Relaxed structures from a DFT study of the Σ37 (750)[001] symmetric tilt grain boundary in fcc Al

They can include metastable forms and reference structures, such as a clean host or a free molecule. Learned potentials proposed many of the starting structures, and made any amorphous part.

The cleaved cell (Al120), relaxed in r2SCAN with forces of up to 0.13 eV/Å left:
120
Lattice="3.9947 0 0 0 17.1817 0 0 0 41.5036" pbc="T T F"
Al 0 0.097 6.517
Al 0 14.575 7
Al 1.998 1.768 7.443
Al 0 11.847 7.432
Al 0 9.104 7.875
Al 1.998 16.178 8.085
Al 0 6.332 8.245
Al 0 3.518 8.475
Al 1.998 13.429 8.543
Al 1.998 10.677 8.968
Al 0 0.689 9.187
Al 1.998 7.907 9.38
Al 1.998 5.11 9.726
Al 0 15.063 9.727
Al 1.998 2.325 10.205
Al 0 12.283 10.185
Al 0 9.52 10.606
Al 1.998 16.682 10.814
Al 0 6.721 10.972
Al 0 3.92 11.32
Al 1.998 13.895 11.307
Al 1.998 11.128 11.755
Al 0 1.139 11.896
Al 1.998 8.345 12.138
Al 0 15.532 12.438
Al 1.998 5.537 12.494
Al 0 12.749 12.932
Al 1.998 2.747 12.98
Al 0 9.978 13.368
Al 1.998 17.162 13.552
Al 0 7.177 13.734
Al 0 4.37 14.121
Al 1.998 14.366 14.064
Al 1.998 11.602 14.59
Al 0 1.604 14.695
Al 1.998 8.825 14.961
Al 0 16.003 15.195
Al 1.998 6.02 15.261
Al 0 13.207 15.734
Al 1.998 3.208 15.783
Al 0 10.463 16.192
Al 1.998 0.458 16.33
Al 0 7.686 16.478
Al 0 4.822 16.804
Al 1.998 14.826 16.769
Al 1.998 12.061 17.418
Al 0 2.068 17.502
Al 1.998 9.331 17.759
Al 1.998 6.49 17.932
Al 0 16.494 17.917
Al 1.998 3.645 18.588
Al 0 13.639 18.552
Al 1.998 0.995 19.2
Al 0 8.134 19.228
Al 0 10.975 19.158
Al 0 5.291 19.368
Al 1.998 15.302 19.384
Al 1.998 6.787 20.614
Al 1.998 9.658 20.625
Al 0 2.666 20.658
Al 1.998 12.66 20.676
Al 0 16.869 20.665
Al 0 5.296 21.884
Al 1.998 15.31 21.928
Al 0 8.149 22.024
Al 1.998 0.994 22.104
Al 0 10.992 22.117
Al 1.998 3.649 22.673
Al 0 13.652 22.751
Al 1.998 6.521 23.301
Al 0 16.5 23.4
Al 1.998 9.359 23.506
Al 0 2.08 23.782
Al 1.998 12.088 23.869
Al 0 4.847 24.452
Al 1.998 14.84 24.543
Al 0 7.715 24.783
Al 1.998 0.476 24.966
Al 0 10.505 25.092
Al 1.998 3.232 25.467
Al 0 13.239 25.592
Al 1.998 6.051 25.963
Al 0 16.02 26.146
Al 1.998 8.881 26.298
Al 0 1.619 26.582
Al 1.998 11.652 26.728
Al 0 4.399 27.105
Al 1.998 14.397 27.282
Al 0 7.229 27.506
Al 1.998 17.174 27.748
Al 0 10.034 27.919
Al 1.998 2.785 28.228
Al 0 12.793 28.445
Al 1.998 5.589 28.682
Al 0 15.558 28.948
Al 1.998 8.398 29.082
Al 0 1.164 29.4
Al 1.998 11.188 29.566
Al 0 3.958 29.857
Al 1.998 13.955 30.117
Al 0 6.755 30.246
Al 1.998 16.737 30.522
Al 0 9.555 30.684
Al 1.998 2.349 30.968
Al 0 12.367 31.247
Al 1.998 5.129 31.398
Al 0 15.138 31.725
Al 1.998 7.934 31.8
Al 0 0.73 32.161
Al 1.998 10.732 32.3
Al 0 3.52 32.622
Al 0 6.296 33.011
Al 1.998 13.546 32.961
Al 1.998 16.341 33.243
Al 0 9.058 33.425
Al 1.998 1.92 33.692
Al 0 11.826 34.031
Al 1.998 4.711 34.132
Al 1.998 7.469 34.528
Al 1.998 10.181 34.987
